Relaxed point defects in Fe4CoGa (P4/mmm)

Each is one defect in a periodic cell, named by the atoms that it adds and removes. Nearby atoms may have rearranged, and its site needn't be the most stable one. Unless it was free, the lattice is the bulk crystal's, which may come from another functional.

One Fe vacancy (Co10Fe39Ga10, net moment 121.5 μB), relaxed in r2SCAN:
59
Lattice="8.8721 2.9574 0 -2.9574 8.8721 0 -2.9574 -5.9148 8.1772" pbc="T T T"
Co 2.95 2.949 0.013
Co -0.009 5.922 0.013
Co 5.924 5.907 0.013
Co 2.965 8.881 0.013
Co 2.957 5.915 0.056
Fe 1.43 1.432 1.349
Fe 7.44 4.387 1.349
Fe -1.526 7.442 1.349
Fe 4.485 10.398 1.349
Fe 4.436 1.479 1.351
Fe -1.479 4.436 1.351
Fe 1.462 4.436 1.367
Fe 4.436 4.419 1.367
Fe 1.479 7.41 1.367
Fe 4.453 7.393 1.367
Fe 2.97 0.009 2.694
Fe 2.909 2.916 2.715
Fe 5.902 2.948 2.694
Fe -0.009 2.97 2.694
Fe -2.948 5.902 2.694
Fe 2.957 5.915 2.718
Fe 5.956 5.866 2.715
Fe -0.042 5.963 2.715
Fe 3.006 8.914 2.715
Ga -1.38 -1.387 4.019
Ga 1.387 -1.38 4.019
Ga -1.387 1.38 4.019
Ga 1.38 1.387 4.019
Ga 4.436 1.479 4.108
Ga -1.479 4.436 4.108
Ga 4.42 4.404 4.09
Ga 1.447 4.452 4.09
Ga 1.495 7.425 4.09
Ga 4.468 7.377 4.09
Fe 0.004 -2.919 5.465
Fe -2.919 -0.004 5.465
Fe 2.919 0.004 5.465
Fe 5.958 0.026 5.461
Fe -2.931 2.914 5.461
Fe -0.004 2.919 5.465
Fe 2.914 2.931 5.461
Fe 2.957 5.915 5.462
Fe -0.026 5.958 5.461
Fe 0 0 5.58
Fe -1.462 -4.43 6.811
Fe -1.468 -1.469 6.848
Fe 1.469 -1.468 6.848
Fe 4.43 -1.462 6.811
Fe -4.43 1.462 6.811
Fe -1.469 1.468 6.848
Fe 1.468 1.469 6.848
Fe 4.436 1.479 6.823
Fe -1.479 4.436 6.823
Fe 1.462 4.43 6.811
Co 2.957 5.915 8.14
Co -2.956 -2.963 8.17
Co 2.963 -2.956 8.17
Co -2.963 2.956 8.17
Co 2.956 2.963 8.17

One Co vacancy (Co9Fe40Ga10, net moment 121.9 μB), relaxed in r2SCAN:
59
Lattice="8.8721 2.9574 0 -2.9574 8.8721 0 -2.9574 -5.9148 8.1772" pbc="T T T"
Co 2.945 2.948 0
Co -0.003 2.976 0
Co 5.896 2.955 0
Co -0.01 5.927 0
Co 2.957 5.915 0
Co 5.924 5.902 0
Co 0.019 8.875 0
Co 2.97 8.882 0
Co 5.918 8.853 0
Fe 1.436 1.434 1.322
Fe 1.471 4.436 1.345
Fe 4.436 4.429 1.345
Fe 7.439 4.393 1.322
Fe -1.524 7.436 1.322
Fe 1.479 7.401 1.345
Fe 4.443 7.394 1.345
Fe 4.479 10.396 1.322
Fe 4.436 1.479 1.352
Fe -1.479 4.436 1.352
Fe 2.945 -0.002 2.69
Fe 0.002 2.945 2.69
Fe 2.939 2.941 2.684
Fe 5.928 2.959 2.69
Fe -2.959 5.928 2.69
Fe -0.016 5.933 2.684
Fe 2.957 5.915 2.677
Fe 5.931 5.896 2.684
Fe 2.976 8.889 2.684
Fe 0 0 2.756
Ga -1.485 -1.472 4.109
Ga 1.472 -1.485 4.109
Ga -1.472 1.485 4.109
Ga 1.485 1.472 4.109
Ga 4.436 1.479 4.089
Ga -1.479 4.436 4.089
Ga 1.472 4.442 4.068
Ga 4.43 4.43 4.068
Ga 1.485 7.4 4.068
Ga 4.443 7.387 4.068
Fe 2.957 5.915 5.421
Fe -0.018 -2.974 5.493
Fe -2.974 0.018 5.493
Fe 0 0 5.501
Fe 2.974 -0.018 5.493
Fe 5.916 -0.013 5.487
Fe -2.97 2.956 5.487
Fe 0.018 2.974 5.493
Fe 2.956 2.97 5.487
Fe 0.013 5.916 5.487
Fe -1.486 -1.479 6.832
Fe 1.479 -1.486 6.832
Fe -1.479 1.486 6.832
Fe 1.486 1.479 6.832
Fe 4.436 1.479 6.825
Fe -1.479 4.436 6.825
Fe -1.521 -4.481 6.855
Fe 4.481 -1.521 6.855
Fe -4.481 1.521 6.855
Fe 1.521 4.481 6.855

One Ga vacancy (Co10Fe40Ga9, net moment 125.6 μB), relaxed in r2SCAN:
59
Lattice="8.8721 2.9574 0 -2.9574 8.8721 0 -2.9574 -5.9148 8.1772" pbc="T T T"
Co 5.915 2.957 0
Co 0 5.915 0
Co 2.947 5.913 0.026
Co 5.917 5.904 0.026
Co 2.955 8.883 0.026
Co 5.926 8.874 0.026
Fe 1.479 1.479 1.258
Fe 4.421 1.487 1.344
Fe 1.471 4.421 1.344
Fe 7.408 4.428 1.344
Fe -1.471 7.408 1.344
Fe -1.463 4.415 1.367
Fe 4.415 4.42 1.367
Fe 1.463 7.414 1.367
Fe 4.436 7.393 1.393
Fe 4.457 10.367 1.367
Fe 0.121 0.105 2.718
Fe 2.852 0.121 2.718
Fe 0.105 2.836 2.718
Fe 2.836 2.852 2.718
Fe 5.915 2.957 2.697
Fe -2.924 5.908 2.721
Fe 0 5.915 2.697
Fe 2.924 5.922 2.721
Fe 5.908 5.881 2.721
Fe 2.964 8.906 2.721
Ga 1.499 -1.461 4.089
Ga -1.412 -1.426 4.089
Ga -1.461 1.459 4.089
Ga 4.419 1.499 4.089
Ga -1.426 4.37 4.089
Ga 1.459 4.419 4.089
Ga 4.37 4.383 4.089
Ga 4.436 7.393 4.089
Ga 1.426 7.46 4.089
Fe 0.034 -2.964 5.456
Fe -2.957 0 5.481
Fe 5.922 0.034 5.456
Fe 0.121 0.105 5.46
Fe 2.852 0.121 5.46
Fe 0.105 2.836 5.46
Fe -2.964 2.924 5.456
Fe 2.836 2.852 5.46
Fe 0 5.915 5.481
Fe 2.924 5.922 5.456
Fe -1.479 -4.436 6.784
Fe -1.458 -1.463 6.811
Fe 1.487 -1.464 6.833
Fe 4.42 -1.458 6.811
Fe -4.457 1.463 6.811
Fe -1.464 1.471 6.833
Fe 4.421 1.487 6.833
Fe -1.463 4.415 6.811
Fe 1.471 4.421 6.833
Fe 1.479 1.479 6.919
Co 0.011 -2.955 8.151
Co -2.96 -2.947 8.151
Co -2.955 2.947 8.151
Co 2.947 5.913 8.151
